Relaxed structures: Si0.25Ge0.75/Si0.90625Ge0.09375 on Si0.5Ge0.5(001)

Each layer is strained to the substrate's lattice, and an alloy is one quasirandom cell.

A superlattice of the two layers (Ge41Si55), relaxed in r2SCAN:
96
Lattice="7.8362 0 0 0 7.8362 0 0 0 33.0161" pbc="T T T"
Ge 7.826 0.003 0.695
Ge 3.926 3.92 0.678
Ge 7.827 3.916 0.677
Ge 3.929 7.835 0.682
Ge 1.964 0.01 2.113
Ge 1.956 3.911 2.101
Ge 5.88 3.941 2.129
Ge 5.872 7.816 2.151
Ge 1.953 5.873 3.517
Si 5.881 5.867 3.532
Ge 1.979 1.966 3.559
Ge 5.857 1.972 3.561
Ge 3.939 5.845 4.918
Ge 7.813 5.872 4.944
Si 3.92 1.992 4.954
Ge 7.834 1.965 4.99
Ge 3.927 0.018 6.302
Si 3.9 3.904 6.326
Si 7.828 7.821 6.335
Si 0.017 3.934 6.356
Si 1.966 3.926 7.684
Ge 5.869 3.947 7.712
Ge 1.94 7.829 7.706
Ge 5.896 7.806 7.736
Ge 1.955 1.992 9.097
Ge 5.882 1.965 9.123
Ge 1.987 5.844 9.117
Si 5.852 5.87 9.14
Ge 0.002 1.971 10.546
Ge 3.917 1.964 10.535
Si 3.94 5.871 10.506
Ge 7.814 5.866 10.516
Ge 3.928 3.955 11.933
Ge 3.921 7.799 11.921
Ge 7.829 3.925 11.976
Ge -0.001 7.831 11.955
Ge 1.972 3.926 13.375
Ge 5.866 3.946 13.403
Ge 1.971 7.828 13.369
Ge 5.868 7.808 13.387
Ge 1.995 1.958 14.804
Ge 5.843 1.956 14.807
Ge 1.961 5.878 14.806
Si 5.875 5.88 14.796
Si 3.921 1.957 16.224
Ge 7.835 1.958 16.212
Ge 3.949 5.878 16.208
Ge 7.805 5.877 16.207
Si 3.926 0.021 17.571
Si 7.829 0 17.59
Si 3.925 3.895 17.572
Si 7.83 3.917 17.591
Si 1.963 0.001 18.897
Si 5.873 0.006 18.922
Si 1.963 3.916 18.905
Si 5.873 3.911 18.921
Si 1.961 1.953 20.24
Si 1.965 5.882 20.231
Si 5.875 1.959 20.263
Si 5.872 5.876 20.253
Si 0.007 1.954 21.58
Si 3.911 1.954 21.592
Si 0.011 5.88 21.572
Si 3.907 5.88 21.583
Si 0.031 3.917 22.898
Si 3.887 3.921 22.91
Si 0.006 7.834 22.92
Si 3.912 7.831 22.932
Ge 5.882 3.941 24.248
Si 1.954 0.002 24.272
Si 1.954 3.915 24.271
Si 5.882 7.815 24.25
Ge 5.878 1.932 25.642
Si 1.957 1.958 25.619
Si 1.933 5.877 25.598
Si 5.902 5.902 25.619
Si 0.03 1.956 26.988
Si 3.887 1.956 26.989
Si 0.006 5.882 26.966
Ge 3.912 5.881 26.966
Si 3.906 0.021 28.337
Si 0.006 3.921 28.308
Si 3.912 3.898 28.331
Si 0.012 7.834 28.315
Si 5.881 0.004 29.644
Si 5.882 3.915 29.646
Si 1.954 0 29.671
Si 1.954 3.919 29.663
Si 1.954 1.96 31.004
Si 5.882 1.958 30.983
Si 1.957 5.877 30.999
Si 5.878 5.879 30.98
Si 3.927 1.959 32.319
Si 7.826 1.956 32.325
Si 3.922 5.878 32.315
Si 7.831 5.881 32.323
